BeAg2PbS4 (I-42m)

BeAg2PbS4 was built from BeAg2SnS4 (I-42m; itself a constructed crystal) by replacing Sn by Pb.

Method
r2SCAN: meta-GGA DFT (VASP), gave the structure
PBEsol: plane-wave DFT (VASP), relaxed for itself
PET-MAD-S 1.6: machine-learned potential, relaxed for itself
LDA: plane-wave DFT (GPAW), at the r2SCAN geometry

Computing times, on virtual CPUs of a shared Intel Xeon server
Method | k-points | One run
r2SCAN (VASP) | 8×8×8 | not given
PBEsol (VASP) | 8×8×8 | not given
LDA (GPAW) | 8×8×8 | 9.6 min on 2 CPUs
MS2 (VASP) | 8×8×8 | not given
HSE06 (VASP) | 8×8×8 | not given
PET-MAD-S 1.6 | n/a | under 1 s on 1 CPU
One run is the wall time to compute the 8-atom cell from scratch, at fixed geometry with those k-points, plus any analysis of its bands, orbitals and charges, which differs between methods. HSE06 (VASP) takes its exact exchange from every second k-point along each axis.

The formation energy's elemental references include the S8 molecule. The density of states is a broadened average over interpolated bands, and can be 20% or more from the value at the Fermi level itself.

Structure
{"space_group": "I-42m (No. 121)", "abc_angstrom": [5.385, 5.385, 12.046], "angles": [90, 90, 90], "sites": [["Be", "2a", 0, 0, 0], ["S", "8i", 0.2857, 0.2857, 0.3868], ["Ag", "4d", 0, 0.5, 0.25], ["Pb", "2b", 0, 0, 0.5]]}

Properties
Property | r2SCAN | PBEsol | PET-MAD-S 1.6 | LDA
Formation energy (eV/atom) | −0.399 | −0.307 | −0.436 | n/a
Volume per atom (Å³) | 21.83 | 21.24 | 21.97 | n/a
Bulk modulus (GPa) | 63 | 66 | 59 | n/a
Density of states at E_F (states/eV per atom) | 0.24 | 0.39 | n/a | 0.33
Shear modulus (GPa) | 19 | 17 | 19 | n/a
Debye temperature from elasticity (K) | 224 | 215 | 225 | n/a
Highest phonon at Γ (cm⁻¹) | n/a | 565 | 569 | n/a

It has no band gap in r2SCAN, and the states at the Fermi level are mainly S p and Ag d.

Stability
At 0 K, PBEsol finds no imaginary vibration at the zone centre.